Relaxed structures from a DFT study of one Ta atom on free-standing monolayer 1T-ZrS2 with one S vacancy in the upper face

They can include metastable forms and reference structures, such as a clean host or a free molecule. Learned potentials proposed many of the starting structures, and made any amorphous part.

A slab (S31TaZr16, net moment 3 μB), relaxed in r2SCAN+rVV10:
48
Lattice="14.7135 0 0 -7.3568 12.7423 0 0 0 17" pbc="T T F"
S 5.435 11.613 6.642
S 0.094 2.122 7.003
S 10.913 2.183 7.026
S 7.365 8.33 7.025
S -5.455 11.732 7.004
S 3.837 2.195 7.102
S 3.688 8.427 7.087
S 1.802 11.693 7.088
S 7.364 2.139 7.209
S -1.833 5.301 7.156
S 1.913 5.29 7.175
S 5.551 5.277 7.208
S 9.217 5.302 7.202
S -3.665 8.476 7.156
S 0.006 8.479 7.16
S -1.802 11.725 7.177
Zr 12.87 0.972 8.12
Zr 7.291 10.631 8.12
Zr 2.051 1.165 8.322
Zr 3.781 10.658 8.414
Zr 0.014 4.238 8.546
Zr -3.664 10.606 8.546
Zr 9.275 1.04 8.564
Zr 11.06 4.21 8.621
Zr -1.829 7.42 8.622
Zr 9.192 7.445 8.62
Zr 1.879 7.465 8.56
Zr 5.555 7.483 8.563
Zr 0.064 10.608 8.561
Zr 5.633 1.044 8.691
Zr 3.738 4.328 8.689
Zr 7.402 4.253 8.678
S 11.168 0.037 9.946
S 12.958 2.954 9.868
S 5.633 9.621 9.946
S 9.055 9.715 9.868
S 3.596 0.025 9.963
S 1.837 3.073 9.962
S 0.029 6.33 10.007
S -3.664 6.36 10.048
S -1.843 9.573 10.007
S 1.954 9.603 9.974
S 5.548 3.184 10.112
S 9.258 3.156 10.077
S 3.697 6.416 10.069
S 7.379 6.41 10.076
S 0.066 12.707 10.071
Ta 5.971 11.92 10.358

A slab (S31TaZr16, net moment 3 μB), relaxed in r2SCAN+rVV10:
48
Lattice="14.7135 0 0 -7.3568 12.7423 0 0 0 17" pbc="T T F"
S 5.212 11.753 6.527
S -5.323 11.827 6.792
S 0.065 2.178 6.903
S 7.263 8.232 7.001
S 3.943 2.215 7.1
S 1.91 5.322 7.149
S 3.684 8.38 7.138
S 10.861 2.18 7.171
S -1.939 5.352 7.19
S -0.049 8.534 7.229
S 5.603 5.239 7.317
S 9.156 5.295 7.331
S -3.788 8.532 7.254
S 1.824 11.747 7.302
S -1.825 11.75 7.277
S 7.456 2.113 7.444
Zr 7.267 10.682 7.493
Zr 12.882 1.072 8.056
Zr 2.068 1.214 8.165
Zr 0.004 4.316 8.493
Zr 3.887 10.547 8.474
Zr 9.098 7.416 8.647
Zr 1.833 7.465 8.611
Zr -3.727 10.709 8.576
Zr 3.714 4.325 8.695
Zr -1.898 7.474 8.652
Zr 5.504 7.453 8.673
Zr 0.064 10.607 8.702
Zr 5.642 1.046 8.819
Zr 9.333 0.984 8.849
Zr 11.05 4.246 8.77
Zr 7.37 4.22 8.9
S 8.578 10.077 9.716
S -1.712 2.965 9.833
S 1.776 3.046 9.881
S 3.47 0.089 9.958
S -0.04 6.324 10.018
Ta 6.287 11.147 10.044
S 4.254 12.631 10.021
S 3.585 6.337 10.123
S 10.974 6.423 10.118
S -1.969 9.617 10.066
S 1.9 9.552 10.051
S 5.478 3.18 10.237
S 7.365 6.467 10.196
S 0.044 12.681 10.247
S 9.303 3.161 10.276
S 5.113 9.23 10.473

A slab (S31TaZr16, net moment 3 μB), relaxed in r2SCAN+rVV10:
48
Lattice="14.7135 0 0 -7.3568 12.7423 0 0 0 17" pbc="T T F"
S 0.005 2.289 6.642
S 3.813 2.26 7.026
S 10.909 2.26 7.024
S -5.544 11.663 7.003
S 5.553 11.663 7.002
S -1.881 5.397 7.083
S 1.89 5.396 7.084
S 7.361 8.384 7.098
S 7.361 2.17 7.202
S 5.548 5.357 7.205
S 9.173 5.357 7.204
S -3.711 8.503 7.172
S 3.72 8.503 7.172
S 0.005 8.561 7.156
S -1.828 11.742 7.155
S 1.838 11.743 7.154
Zr 1.784 1.174 8.122
Zr 12.938 1.173 8.12
Zr 7.362 10.444 8.32
Zr 0.004 4.201 8.412
Zr -3.672 10.672 8.544
Zr 3.682 10.671 8.542
Zr 5.492 1.122 8.622
Zr 9.23 1.121 8.622
Zr 3.641 4.253 8.561
Zr 11.081 4.253 8.559
Zr -1.81 7.444 8.556
Zr 1.82 7.444 8.556
Zr 0.005 10.677 8.619
Zr 7.362 4.267 8.673
Zr 5.467 7.403 8.687
Zr 9.257 7.403 8.687
S 3.458 0.104 9.868
S 11.266 0.104 9.867
S 1.827 3.117 9.946
S 12.895 3.117 9.943
S 7.362 0.055 10.047
S 0.005 6.313 9.97
S -1.867 9.614 10.004
S 1.877 9.614 10.003
S 5.602 9.678 9.96
S 9.121 9.677 9.961
S 5.483 3.21 10.075
S 9.24 3.211 10.074
S -3.627 6.395 10.066
S 3.637 6.396 10.066
S 7.361 6.408 10.108
Ta 0.004 1.675 10.358

A slab (S31TaZr16, net moment 3 μB), relaxed in r2SCAN+rVV10:
48
Lattice="14.7135 0 0 -7.3568 12.7423 0 0 0 17" pbc="T T F"
S 5.43 11.382 6.527
S 0.226 2.221 6.794
S -5.436 11.714 6.905
S 10.763 2.177 7.003
S 3.891 2.311 7.102
S 1.743 11.746 7.14
S 7.32 8.319 7.171
S -3.69 8.39 7.192
S 0.012 8.437 7.231
S -1.791 11.739 7.152
S 7.339 2.236 7.318
S -1.86 5.199 7.256
S 1.909 5.29 7.279
S 9.166 5.285 7.331
S 3.73 8.453 7.303
S 5.559 5.404 7.445
Zr 12.886 0.955 7.494
Zr 7.371 10.623 8.057
Zr 2.086 1.187 8.168
Zr -3.617 10.592 8.493
Zr 3.723 10.839 8.475
Zr 0.056 4.164 8.578
Zr 10.973 4.174 8.649
Zr 0.026 10.602 8.614
Zr 9.207 1.044 8.673
Zr 5.603 1.058 8.697
Zr -1.832 7.365 8.653
Zr 1.863 7.498 8.703
Zr 3.729 4.367 8.822
Zr 9.202 7.45 8.771
Zr 5.52 7.596 8.849
Zr 7.341 4.276 8.899
S 13.017 2.394 9.716
S -5.643 9.78 9.834
S 3.527 0.018 9.883
S 1.814 2.965 9.96
S -1.898 9.549 10.019
S 5.711 10.114 10.022
Ta 5.443 12.617 10.044
S -0.01 6.233 10.068
S 11.051 6.296 10.119
S 1.868 9.615 10.053
S -0.075 12.683 10.125
S 9.285 3.148 10.197
S 5.495 3.158 10.239
S 3.65 6.445 10.248
S 7.391 6.479 10.277
S 3.195 12.56 10.473
